Relaxed structures from a DFT study of I on S's site in free-standing monolayer 2H-MoS2

They can include metastable forms and reference structures, such as a clean host or a free molecule. Learned potentials proposed many of the starting structures, and made any amorphous part.

A slab (IMo36S71, charge +2, net moment 1 μB), relaxed in r2SCAN+rVV10:
108
Lattice="19.0338 0 0 -9.5169 16.4837 0 0 0 19" pbc="T T F"
S 9.516 1.832 7.641
S 7.927 4.578 7.642
S 11.104 4.578 7.64
S 6.343 7.322 7.642
S 9.516 7.325 7.636
S 12.689 7.323 7.64
S -4.761 10.072 7.641
S -1.587 10.064 7.646
S 1.586 10.063 7.645
S 4.76 10.071 7.64
S 7.933 10.074 7.641
S 11.101 10.075 7.641
S -3.181 12.825 7.647
S -0.001 12.82 7.641
S 3.18 12.824 7.645
S -1.595 15.572 7.647
S 1.593 15.571 7.645
S 3.145 1.846 7.726
S 6.334 1.833 7.659
S 12.698 1.833 7.654
S 15.89 1.847 7.721
S -1.586 4.547 7.721
S 1.586 4.546 7.724
S 4.752 4.574 7.668
S 14.281 4.575 7.664
S -3.171 7.316 7.655
S 0 7.297 7.674
S 3.17 7.315 7.657
S -6.352 12.828 7.658
S 6.353 12.827 7.655
S 9.517 12.827 7.667
S -7.957 15.584 7.726
S -4.784 15.582 7.677
S 4.784 15.581 7.672
S 7.96 15.584 7.723
S 0 1.831 7.864
Mo 6.345 0.002 9.214
Mo 9.517 0.001 9.195
Mo 12.689 0.001 9.209
Mo 7.934 2.749 9.2
Mo 11.099 2.749 9.197
Mo 4.776 2.753 9.238
Mo 14.258 2.753 9.232
Mo 3.186 5.505 9.236
Mo 6.351 5.497 9.205
Mo 9.516 5.495 9.191
Mo 12.682 5.497 9.201
Mo 15.847 5.506 9.233
Mo -1.589 8.24 9.21
Mo 1.588 8.24 9.211
Mo 4.763 8.243 9.198
Mo 7.932 8.24 9.192
Mo 11.101 8.24 9.191
Mo 14.27 8.243 9.197
Mo -3.175 10.987 9.196
Mo 0 10.987 9.195
Mo 3.174 10.987 9.195
Mo 6.345 10.983 9.197
Mo 9.516 10.981 9.203
Mo 12.688 10.984 9.199
Mo -4.761 13.734 9.213
Mo -1.588 13.736 9.196
Mo 1.587 13.736 9.194
Mo 4.761 13.734 9.209
Mo 7.928 13.718 9.235
Mo 11.106 13.718 9.237
Mo 3.171 0.001 9.267
Mo 15.864 0 9.261
Mo 1.629 2.772 9.338
Mo 17.404 2.772 9.335
Mo 0 5.492 9.263
Mo 9.517 16.435 9.337
S 9.517 7.325 10.745
S 4.759 10.073 10.75
S 0.001 12.82 10.747
S 3.252 1.83 10.831
S 6.373 1.831 10.771
S 9.518 1.831 10.75
S 12.661 1.83 10.766
S 15.78 1.829 10.825
S -1.626 4.65 10.826
S 1.623 4.649 10.828
S 4.787 4.595 10.782
S 7.94 4.582 10.752
S 11.094 4.581 10.75
S 14.247 4.594 10.778
S -3.187 7.349 10.768
S 6.352 7.331 10.752
S 12.681 7.331 10.75
S -0.001 7.35 10.781
S 3.186 7.351 10.769
S -4.76 10.071 10.751
S -1.587 10.079 10.752
S 1.587 10.08 10.752
S 7.929 10.063 10.751
S 11.103 10.062 10.752
S -6.331 12.795 10.771
S -3.167 12.815 10.754
S 3.168 12.816 10.751
S 6.33 12.796 10.768
S 9.516 12.787 10.781
S -7.889 15.498 10.83
S 7.888 15.499 10.827
S -4.737 15.555 10.785
S -1.579 15.565 10.754
S 1.581 15.564 10.751
S 4.738 15.555 10.779
I -0.002 1.832 11.364

A slab (IMo36S71, charge +1), relaxed in r2SCAN+rVV10:
108
Lattice="19.0338 0 0 -9.5169 16.4837 0 0 0 19" pbc="T T F"
S 9.516 1.831 7.644
S 7.929 4.579 7.646
S 11.104 4.579 7.644
S 6.345 7.323 7.646
S 9.517 7.326 7.64
S 12.689 7.325 7.644
S -4.759 10.073 7.644
S -1.586 10.066 7.649
S 1.586 10.065 7.649
S 4.76 10.072 7.644
S 7.933 10.073 7.645
S 11.102 10.074 7.645
S -0.001 12.82 7.644
S 3.179 12.823 7.648
S 1.592 15.57 7.648
S 3.148 1.846 7.728
S 6.337 1.833 7.663
S 12.696 1.833 7.658
S 15.887 1.846 7.724
S 1.587 4.548 7.727
S -1.586 4.55 7.724
S 4.755 4.575 7.672
S 14.279 4.577 7.668
S -3.17 7.319 7.659
S 0.001 7.3 7.677
S 3.171 7.318 7.661
S -6.35 12.826 7.662
S -3.179 12.824 7.65
S 6.351 12.825 7.659
S 9.518 12.825 7.671
S -7.955 15.582 7.729
S -4.781 15.581 7.681
S -1.593 15.571 7.65
S 4.781 15.579 7.676
S 7.958 15.582 7.726
S 0.001 1.831 7.865
Mo 6.347 0.001 9.219
Mo 9.517 0 9.202
Mo 12.688 0.001 9.215
Mo 7.936 2.749 9.206
Mo 11.098 2.749 9.203
Mo 4.778 2.753 9.243
Mo 14.257 2.753 9.237
Mo 3.187 5.507 9.241
Mo 6.352 5.498 9.21
Mo 9.517 5.496 9.198
Mo 12.682 5.498 9.208
Mo 15.847 5.508 9.238
Mo -1.588 8.243 9.216
Mo 1.589 8.243 9.217
Mo 4.763 8.244 9.205
Mo 7.933 8.24 9.199
Mo 11.101 8.241 9.198
Mo 14.271 8.244 9.203
Mo -3.173 10.988 9.202
Mo 0 10.988 9.201
Mo 3.174 10.988 9.201
Mo 6.345 10.983 9.204
Mo 9.517 10.98 9.209
Mo 12.69 10.983 9.205
Mo -4.759 13.733 9.219
Mo -1.586 13.736 9.203
Mo 1.587 13.736 9.201
Mo 4.759 13.733 9.215
Mo 7.927 13.717 9.24
Mo 11.107 13.716 9.241
Mo 3.173 0 9.271
Mo 15.862 0 9.265
Mo 1.63 2.773 9.339
Mo 17.403 2.773 9.336
Mo 0 5.494 9.267
Mo 9.517 16.433 9.339
S 3.253 1.83 10.835
S 6.375 1.831 10.779
S 9.518 1.831 10.759
S 12.66 1.83 10.774
S 15.779 1.829 10.83
S 4.788 4.596 10.788
S 7.941 4.582 10.761
S 11.094 4.582 10.759
S 14.246 4.595 10.784
S -1.625 4.651 10.831
S 1.624 4.65 10.832
S 6.353 7.332 10.761
S 9.517 7.326 10.754
S 12.681 7.332 10.759
S -3.187 7.352 10.775
S 0 7.352 10.788
S 3.187 7.352 10.776
S -4.758 10.072 10.759
S -1.587 10.081 10.762
S 1.587 10.081 10.762
S 4.759 10.073 10.759
S 7.929 10.063 10.76
S 11.104 10.062 10.76
S -6.329 12.794 10.778
S -3.165 12.815 10.763
S 0.001 12.82 10.757
S 3.166 12.816 10.761
S 6.329 12.795 10.775
S 9.516 12.786 10.787
S -7.888 15.498 10.834
S 7.888 15.498 10.831
S -4.735 15.554 10.791
S -1.577 15.564 10.763
S 1.58 15.564 10.761
S 4.736 15.554 10.786
I -0.001 1.832 11.36

A slab (IMo36S71, net moment 1 μB), relaxed in r2SCAN+rVV10:
108
Lattice="19.0338 0 0 -9.5169 16.4837 0 0 0 19" pbc="T T F"
S 3.179 1.819 7.611
S 6.349 1.825 7.584
S 9.522 1.828 7.581
S 12.699 1.83 7.602
S 1.579 4.59 7.612
S 4.757 4.577 7.585
S 7.933 4.577 7.574
S 11.108 4.577 7.584
S 14.283 4.573 7.614
S -3.168 7.317 7.606
S -0.006 7.31 7.613
S 3.169 7.333 7.583
S 6.345 7.329 7.574
S 9.519 7.327 7.576
S 12.693 7.324 7.588
S -4.757 10.074 7.59
S -1.586 10.069 7.593
S 1.584 10.073 7.587
S 4.758 10.079 7.58
S 7.932 10.078 7.584
S 11.103 10.077 7.588
S -6.35 12.828 7.606
S -3.176 12.822 7.593
S 0.001 12.821 7.587
S 3.178 12.827 7.59
S 6.349 12.829 7.602
S 9.516 12.83 7.614
S -4.775 15.57 7.613
S -1.588 15.566 7.587
S 1.594 15.569 7.591
S 4.78 15.58 7.622
S 15.889 1.843 7.67
S -1.587 4.547 7.67
S -7.959 15.583 7.67
S 7.955 15.585 7.671
S -0.01 1.825 7.788
Mo 6.35 -0.002 9.149
Mo 9.518 -0.001 9.141
Mo 4.778 2.746 9.147
Mo 7.936 2.747 9.134
Mo 11.099 2.747 9.143
Mo 3.182 5.512 9.147
Mo 6.35 5.497 9.13
Mo 9.517 5.495 9.132
Mo 12.683 5.496 9.15
Mo -4.761 8.244 9.148
Mo 1.588 8.247 9.149
Mo 4.761 8.246 9.134
Mo 7.931 8.241 9.132
Mo 11.102 8.241 9.138
Mo -6.344 10.985 9.148
Mo -3.171 10.989 9.147
Mo 0.001 10.991 9.144
Mo 3.172 10.99 9.14
Mo 6.342 10.985 9.143
Mo 9.516 10.983 9.15
Mo -1.584 13.736 9.144
Mo 1.586 13.736 9.144
Mo 12.686 -0.001 9.16
Mo 14.258 2.749 9.182
Mo 1.657 2.786 9.165
Mo -0.001 5.5 9.196
Mo 15.849 5.504 9.183
Mo -1.586 8.247 9.159
Mo -4.754 13.733 9.159
Mo 4.756 13.734 9.16
Mo 7.923 13.72 9.182
Mo 11.106 13.72 9.183
Mo -6.339 16.48 9.196
Mo 6.341 16.481 9.215
Mo 17.402 2.761 9.286
Mo 9.506 16.437 9.287
S 3.222 1.845 10.731
S 6.363 1.834 10.7
S 9.513 1.831 10.695
S 12.659 1.829 10.717
S 1.624 4.614 10.73
S 4.776 4.589 10.693
S 7.933 4.581 10.687
S 11.091 4.581 10.697
S 14.249 4.592 10.728
S 0.006 7.35 10.723
S 3.184 7.341 10.7
S 6.348 7.326 10.687
S 9.513 7.324 10.689
S 12.681 7.33 10.7
S -3.182 7.35 10.718
S -4.758 10.073 10.703
S -1.584 10.082 10.707
S 1.589 10.079 10.7
S 4.757 10.069 10.695
S 7.927 10.061 10.696
S 11.103 10.063 10.7
S -6.329 12.799 10.718
S -3.163 12.817 10.707
S 0.001 12.821 10.7
S 3.164 12.814 10.703
S 6.327 12.795 10.717
S 9.515 12.79 10.728
S -4.735 15.56 10.723
S -1.579 15.567 10.7
S 1.577 15.564 10.704
S 4.732 15.552 10.734
S 15.78 1.826 10.779
S -1.615 4.647 10.768
S -7.886 15.508 10.768
S 7.885 15.499 10.779
I -0.072 1.789 11.426

A slab (IMo36S71, charge +1), relaxed in HSE06:
108
Lattice="18.902 0 0 -9.451 16.3696 0 0 0 19" pbc="T T F"
S 3.124 1.835 7.744
S 6.292 1.821 7.675
S 9.451 1.819 7.657
S 12.61 1.821 7.675
S 15.778 1.834 7.744
S -1.575 4.517 7.743
S 1.575 4.517 7.743
S 4.72 4.544 7.685
S 7.874 4.547 7.657
S 11.029 4.547 7.657
S 14.182 4.544 7.685
S 0 7.25 7.693
S -3.148 7.268 7.674
S 3.148 7.268 7.674
S 6.3 7.273 7.657
S 9.451 7.275 7.65
S 12.603 7.273 7.657
S -4.726 10.004 7.657
S -1.575 9.996 7.662
S 1.575 9.996 7.662
S 4.726 10.003 7.657
S 7.877 10.005 7.656
S 11.025 10.005 7.657
S -6.306 12.738 7.675
S -3.157 12.736 7.662
S 0 12.732 7.657
S 3.157 12.736 7.662
S 6.307 12.738 7.674
S 9.451 12.738 7.685
S -7.903 15.476 7.744
S -4.749 15.474 7.694
S -1.582 15.464 7.662
S 1.582 15.464 7.662
S 4.749 15.473 7.693
S 7.903 15.476 7.744
S 0 1.819 7.877
Mo 6.303 0.001 9.223
Mo 9.451 0 9.206
Mo 12.599 0.001 9.223
Mo 4.744 2.734 9.247
Mo 7.881 2.73 9.209
Mo 11.022 2.73 9.209
Mo 14.158 2.733 9.247
Mo 3.164 5.47 9.247
Mo 6.308 5.461 9.213
Mo 9.451 5.458 9.201
Mo 12.595 5.46 9.214
Mo 15.738 5.47 9.247
Mo -1.577 8.187 9.223
Mo 1.578 8.187 9.223
Mo 4.73 8.188 9.209
Mo 7.878 8.184 9.201
Mo 11.025 8.184 9.201
Mo 14.173 8.188 9.209
Mo -3.151 10.913 9.206
Mo 0 10.913 9.206
Mo 3.151 10.913 9.206
Mo 6.3 10.908 9.209
Mo 9.451 10.905 9.213
Mo 12.602 10.908 9.209
Mo -4.725 13.639 9.223
Mo -1.575 13.641 9.206
Mo 1.576 13.641 9.206
Mo 4.726 13.638 9.223
Mo 7.871 13.623 9.247
Mo 11.031 13.623 9.247
Mo 3.15 0 9.277
Mo 15.751 0 9.277
Mo 1.618 2.754 9.347
Mo 17.284 2.754 9.347
Mo 0 5.458 9.276
Mo 9.451 16.321 9.347
S 9.451 7.275 10.749
S 3.233 1.817 10.833
S 6.332 1.818 10.774
S 9.451 1.818 10.756
S 12.57 1.818 10.774
S 15.669 1.816 10.832
S -1.614 4.621 10.832
S 1.614 4.621 10.832
S 4.756 4.565 10.784
S 7.886 4.551 10.755
S 11.016 4.551 10.756
S 14.147 4.565 10.784
S -3.165 7.303 10.774
S 0 7.305 10.787
S 3.165 7.303 10.774
S 6.309 7.282 10.755
S 12.593 7.282 10.755
S -4.725 10.004 10.756
S -1.576 10.013 10.759
S 1.576 10.013 10.759
S 4.725 10.004 10.756
S 7.874 9.993 10.755
S 11.028 9.993 10.755
S -6.284 12.705 10.774
S -3.143 12.727 10.759
S 0 12.732 10.753
S 3.143 12.727 10.759
S 6.284 12.705 10.774
S 9.451 12.697 10.784
S -7.832 15.39 10.833
S -4.701 15.446 10.787
S 4.701 15.445 10.787
S 7.832 15.39 10.833
S -1.567 15.456 10.759
S 1.567 15.456 10.759
I 0 1.82 11.35

A slab (IMo36S71, net moment 1 μB), relaxed in HSE06:
108
Lattice="18.902 0 0 -9.451 16.3696 0 0 0 19" pbc="T T F"
S 3.161 1.8 7.612
S 6.306 1.81 7.589
S 9.457 1.815 7.587
S 12.612 1.818 7.61
S 4.723 4.545 7.589
S 7.879 4.545 7.58
S 11.032 4.546 7.592
S 14.184 4.543 7.623
S 1.563 4.565 7.613
S -3.148 7.268 7.616
S -0.008 7.263 7.62
S 3.146 7.284 7.589
S 6.3 7.279 7.58
S 9.453 7.277 7.584
S 12.604 7.274 7.597
S -4.725 10.004 7.6
S -1.576 10 7.602
S 1.572 10.004 7.595
S 4.725 10.011 7.588
S 7.878 10.009 7.592
S 11.026 10.007 7.598
S -6.306 12.738 7.616
S -3.154 12.732 7.602
S 0.001 12.732 7.595
S 3.156 12.739 7.599
S 6.306 12.742 7.611
S 9.451 12.741 7.624
S -4.74 15.459 7.62
S -1.576 15.457 7.595
S 1.584 15.461 7.598
S 4.748 15.473 7.63
S 15.782 1.832 7.682
S -1.578 4.516 7.681
S -7.906 15.474 7.681
S 7.903 15.48 7.683
S -0.011 1.812 7.784
Mo 9.453 -0.001 9.14
Mo 4.745 2.725 9.142
Mo 7.881 2.727 9.131
Mo 11.022 2.728 9.142
Mo 3.158 5.475 9.142
Mo 6.305 5.459 9.127
Mo 9.45 5.456 9.131
Mo 1.577 8.191 9.148
Mo 4.727 8.19 9.132
Mo 7.875 8.184 9.131
Mo 11.024 8.184 9.139
Mo -3.149 10.914 9.149
Mo 0.001 10.915 9.145
Mo 3.15 10.915 9.14
Mo 6.298 10.909 9.143
Mo -1.573 13.64 9.145
Mo 1.576 13.641 9.144
Mo -3.144 16.368 9.147
Mo 12.599 -0.001 9.16
Mo 14.159 2.731 9.182
Mo 1.644 2.767 9.152
Mo -0.006 5.467 9.195
Mo 12.595 5.458 9.151
Mo 15.738 5.467 9.184
Mo -4.729 8.188 9.15
Mo -1.576 8.191 9.16
Mo -6.3 10.909 9.15
Mo 9.45 10.907 9.151
Mo -4.72 13.637 9.16
Mo 4.724 13.639 9.16
Mo 7.87 13.625 9.183
Mo 11.029 13.624 9.185
Mo -6.294 16.359 9.195
Mo 6.297 16.368 9.217
Mo 17.287 2.744 9.288
Mo 9.445 16.328 9.291
S 3.197 1.833 10.716
S 6.318 1.822 10.689
S 9.446 1.819 10.685
S 12.571 1.817 10.709
S 7.876 4.549 10.676
S 11.013 4.549 10.688
S 1.611 4.579 10.716
S 4.74 4.555 10.679
S 14.149 4.561 10.721
S -3.161 7.3 10.712
S 0.006 7.302 10.715
S 3.162 7.288 10.689
S 6.302 7.274 10.676
S 9.446 7.272 10.68
S 12.592 7.28 10.693
S -4.725 10.004 10.697
S -1.573 10.014 10.7
S 1.578 10.01 10.692
S 4.723 9.999 10.686
S 7.871 9.991 10.688
S 11.025 9.993 10.694
S -6.284 12.71 10.712
S -3.14 12.729 10.7
S 0.002 12.733 10.692
S 3.143 12.726 10.695
S 6.284 12.706 10.709
S 9.449 12.701 10.722
S 4.699 15.445 10.726
S -4.699 15.452 10.715
S -1.568 15.46 10.691
S 1.566 15.457 10.695
S 15.671 1.815 10.77
S -1.602 4.618 10.762
S -7.827 15.401 10.762
S 7.832 15.392 10.77
I -0.086 1.769 11.42

A slab (IMo36S71, charge -1, net moment 2 μB), relaxed in r2SCAN+rVV10:
108
Lattice="19.0338 0 0 -9.5169 16.4837 0 0 0 19" pbc="T T F"
S 9.517 1.825 7.546
S 7.929 4.574 7.541
S 11.106 4.574 7.542
S 6.341 7.325 7.542
S 9.517 7.325 7.537
S 12.694 7.325 7.542
S -4.753 10.075 7.547
S 4.754 10.075 7.547
S 7.929 10.076 7.543
S 11.105 10.076 7.543
S 3.171 1.825 7.591
S 6.344 1.824 7.555
S 12.691 1.824 7.556
S 15.865 1.825 7.592
S -1.581 4.58 7.592
S 1.581 4.58 7.591
S 4.751 4.574 7.56
S 14.283 4.574 7.56
S -3.166 7.327 7.557
S 0 7.316 7.575
S 3.166 7.328 7.556
S -1.583 10.073 7.555
S 1.584 10.073 7.555
S -6.34 12.824 7.557
S -3.17 12.822 7.554
S 0.001 12.82 7.553
S 3.172 12.822 7.555
S 6.341 12.824 7.558
S 9.517 12.828 7.561
S -7.929 15.572 7.595
S -4.768 15.572 7.574
S -1.587 15.564 7.554
S 1.589 15.564 7.554
S 4.769 15.572 7.575
S 7.93 15.572 7.595
S 0 1.83 7.732
Mo 4.774 2.744 9.121
Mo 7.936 2.745 9.101
Mo 11.099 2.745 9.101
Mo 14.26 2.744 9.122
Mo -3.177 5.508 9.123
Mo 3.178 5.508 9.123
Mo 6.348 5.495 9.1
Mo 9.517 5.493 9.093
Mo 12.686 5.496 9.1
Mo -4.759 8.246 9.102
Mo 4.76 8.246 9.102
Mo 7.931 8.241 9.093
Mo 11.104 8.241 9.093
Mo -1.584 8.25 9.117
Mo 1.585 8.25 9.117
Mo -6.341 10.984 9.102
Mo -3.169 10.99 9.108
Mo 0 10.991 9.11
Mo 3.17 10.99 9.108
Mo 6.341 10.984 9.103
Mo 9.517 10.984 9.102
Mo -7.922 13.723 9.125
Mo -4.75 13.732 9.117
Mo -1.583 13.734 9.11
Mo 1.584 13.734 9.11
Mo 4.751 13.732 9.118
Mo 7.923 13.722 9.125
Mo -3.165 16.477 9.116
Mo 0 16.48 9.107
Mo 3.166 16.477 9.117
Mo 1.653 2.787 9.168
Mo 17.382 2.787 9.17
Mo 0 5.505 9.155
Mo 9.518 16.406 9.176
Mo -6.335 16.477 9.155
Mo 6.336 16.477 9.156
S 9.517 7.324 10.647
S 3.228 1.835 10.706
S 6.365 1.829 10.668
S 9.517 1.831 10.658
S 12.669 1.829 10.669
S 15.807 1.835 10.707
S -1.616 4.625 10.709
S 1.616 4.624 10.708
S 4.775 4.587 10.667
S 7.936 4.58 10.652
S 11.098 4.58 10.652
S 14.259 4.587 10.668
S -3.181 7.343 10.67
S 0 7.35 10.685
S 3.181 7.343 10.669
S 6.35 7.327 10.652
S 12.685 7.328 10.653
S -4.758 10.072 10.659
S -1.586 10.081 10.668
S 1.587 10.081 10.668
S 4.759 10.072 10.659
S 7.931 10.066 10.653
S 11.104 10.066 10.653
S -6.332 12.802 10.67
S -3.165 12.815 10.668
S 0 12.82 10.667
S 3.166 12.815 10.669
S 6.334 12.802 10.67
S 9.517 12.799 10.67
S -7.904 15.516 10.71
S 7.906 15.516 10.71
S -4.737 15.555 10.685
S -1.578 15.564 10.667
S 1.579 15.564 10.668
S 4.738 15.555 10.685
I -0.001 1.823 11.463

A slab (IMo36S71, charge -1), relaxed in r2SCAN+rVV10:
108
Lattice="19.0338 0 0 -9.5169 16.4837 0 0 0 19" pbc="T T F"
S 3.205 1.814 7.468
S 6.36 1.823 7.485
S 9.527 1.827 7.501
S 12.702 1.826 7.531
S 1.585 4.612 7.471
S 4.767 4.583 7.477
S 7.942 4.578 7.489
S 11.116 4.576 7.511
S 14.291 4.566 7.545
S -3.164 7.304 7.534
S -0.007 7.312 7.518
S 3.173 7.342 7.485
S 6.35 7.336 7.489
S 9.525 7.33 7.501
S 12.698 7.322 7.517
S -4.758 10.073 7.518
S -1.588 10.068 7.514
S 1.583 10.077 7.502
S 4.759 10.083 7.501
S 7.935 10.086 7.511
S 11.104 10.082 7.517
S -6.359 12.838 7.533
S -3.176 12.82 7.514
S 0 12.82 7.507
S 3.177 12.828 7.515
S 6.346 12.834 7.53
S 9.514 12.841 7.545
S -4.772 15.567 7.516
S -1.583 15.562 7.501
S 1.596 15.567 7.515
S 15.898 1.836 7.616
S -1.585 4.519 7.598
S -7.981 15.6 7.596
S 4.778 15.579 7.553
S 7.954 15.598 7.617
S -0.037 1.811 7.677
Mo 4.775 2.745 9.031
Mo 7.935 2.746 9.046
Mo 1.658 2.783 8.964
Mo 3.18 5.508 9.031
Mo 6.352 5.498 9.036
Mo 4.76 8.245 9.047
Mo 3.184 0.023 9.081
Mo 6.35 -0.002 9.054
Mo 11.098 2.744 9.068
Mo 14.255 2.744 9.113
Mo 0.024 5.491 9.084
Mo 9.52 5.495 9.053
Mo 12.69 5.493 9.079
Mo 15.858 5.491 9.112
Mo -4.756 8.242 9.075
Mo -1.58 8.244 9.077
Mo 1.588 8.246 9.055
Mo 7.933 8.244 9.053
Mo 11.105 8.243 9.065
Mo -6.343 10.992 9.074
Mo -3.17 10.99 9.07
Mo 0 10.989 9.063
Mo 3.17 10.989 9.061
Mo 6.339 10.986 9.068
Mo 9.516 10.991 9.078
Mo -4.752 13.74 9.075
Mo -1.585 13.735 9.063
Mo 1.583 13.734 9.067
Mo 4.751 13.732 9.089
Mo 7.918 13.72 9.112
Mo 11.099 13.736 9.111
Mo -0.001 16.481 9.06
Mo 3.165 16.478 9.089
Mo 17.425 2.724 9.242
Mo 6.329 16.474 9.156
Mo 9.487 16.479 9.242
S 6.347 1.836 10.603
S 9.505 1.83 10.614
S 12.653 1.825 10.648
S 3.17 1.872 10.599
S 1.622 4.552 10.597
S 4.765 4.582 10.581
S 7.926 4.58 10.599
S 11.091 4.579 10.62
S -3.17 7.343 10.641
S 0.018 7.33 10.626
S 3.178 7.324 10.603
S 6.344 7.321 10.599
S 9.513 7.324 10.611
S 12.686 7.33 10.627
S -4.755 10.075 10.627
S -1.581 10.079 10.627
S 1.587 10.07 10.615
S 4.752 10.063 10.614
S 7.926 10.063 10.62
S 11.105 10.069 10.626
S -6.328 12.815 10.639
S -3.164 12.822 10.626
S -0.003 12.818 10.62
S 3.158 12.808 10.627
S 6.321 12.792 10.648
S -4.745 15.58 10.623
S -1.588 15.569 10.614
S 1.569 15.561 10.627
S 15.772 1.819 10.718
S -1.585 4.639 10.687
S 14.257 4.587 10.658
S 9.515 12.801 10.657
S -7.876 15.54 10.686
S 4.719 15.545 10.67
S 7.876 15.497 10.717
I -0.196 1.721 11.532

A slab (IMo36S71, charge -1, net moment 2 μB), relaxed in HSE06:
108
Lattice="18.902 0 0 -9.451 16.3696 0 0 0 19" pbc="T T F"
S 9.451 7.275 7.547
S 3.151 1.81 7.598
S 6.301 1.811 7.564
S 9.451 1.813 7.555
S 12.601 1.811 7.564
S 15.751 1.81 7.598
S 4.719 4.543 7.568
S 7.874 4.544 7.551
S 11.028 4.543 7.551
S 14.183 4.543 7.568
S -1.569 4.552 7.597
S 1.57 4.551 7.597
S -3.144 7.279 7.565
S 0 7.269 7.582
S 3.145 7.279 7.565
S 6.297 7.275 7.552
S 12.605 7.275 7.552
S -4.721 10.006 7.556
S -1.572 10.004 7.563
S 1.572 10.004 7.563
S 4.721 10.006 7.556
S 7.874 10.007 7.553
S 11.028 10.007 7.553
S -6.295 12.735 7.566
S -3.149 12.734 7.564
S 0 12.732 7.562
S 3.149 12.734 7.564
S 6.295 12.735 7.566
S 9.451 12.739 7.57
S -7.872 15.463 7.602
S -4.732 15.463 7.582
S -1.576 15.457 7.563
S 1.576 15.457 7.563
S 4.732 15.463 7.583
S 7.871 15.463 7.602
S 0 1.817 7.719
Mo 4.743 2.726 9.121
Mo 7.881 2.726 9.103
Mo 11.022 2.726 9.103
Mo 14.16 2.726 9.121
Mo -3.156 5.472 9.121
Mo 3.157 5.472 9.121
Mo 6.305 5.458 9.101
Mo 9.451 5.456 9.095
Mo 12.598 5.458 9.101
Mo -4.726 8.19 9.103
Mo -1.575 8.194 9.117
Mo 1.575 8.194 9.118
Mo 4.727 8.189 9.104
Mo 7.876 8.184 9.096
Mo 11.026 8.184 9.096
Mo -6.297 10.909 9.104
Mo -3.148 10.914 9.109
Mo 0 10.916 9.111
Mo 3.148 10.914 9.109
Mo 6.297 10.909 9.104
Mo 9.451 10.908 9.103
Mo -7.866 13.627 9.124
Mo -4.717 13.637 9.118
Mo -1.572 13.64 9.111
Mo 1.573 13.639 9.111
Mo 4.717 13.636 9.118
Mo 7.866 13.627 9.124
Mo -3.142 16.364 9.117
Mo 0 16.366 9.108
Mo 3.143 16.364 9.117
Mo 1.64 2.766 9.162
Mo 17.263 2.767 9.162
Mo 0 5.472 9.153
Mo 9.451 16.296 9.171
Mo -6.287 16.361 9.154
Mo 6.288 16.361 9.155
S 7.881 4.549 10.645
S 11.022 4.549 10.645
S 6.305 7.277 10.646
S 9.451 7.275 10.641
S 12.597 7.278 10.646
S 7.876 9.997 10.647
S 11.027 9.997 10.647
S 3.204 1.823 10.695
S 6.32 1.818 10.661
S 9.451 1.819 10.652
S 12.582 1.818 10.661
S 15.699 1.823 10.695
S -1.604 4.591 10.696
S 1.604 4.591 10.696
S 4.741 4.555 10.659
S 14.161 4.555 10.659
S -3.159 7.292 10.661
S 0 7.301 10.677
S 3.159 7.292 10.661
S -4.725 10.003 10.653
S -1.576 10.012 10.661
S 1.576 10.012 10.661
S 4.726 10.003 10.653
S -6.29 12.715 10.662
S -3.143 12.727 10.661
S 0 12.732 10.66
S 3.143 12.727 10.661
S 6.29 12.715 10.663
S 9.451 12.713 10.662
S -7.85 15.41 10.698
S -4.702 15.447 10.678
S 4.702 15.447 10.678
S 7.85 15.41 10.699
S -1.567 15.456 10.661
S 1.567 15.456 10.661
I 0.001 1.809 11.453
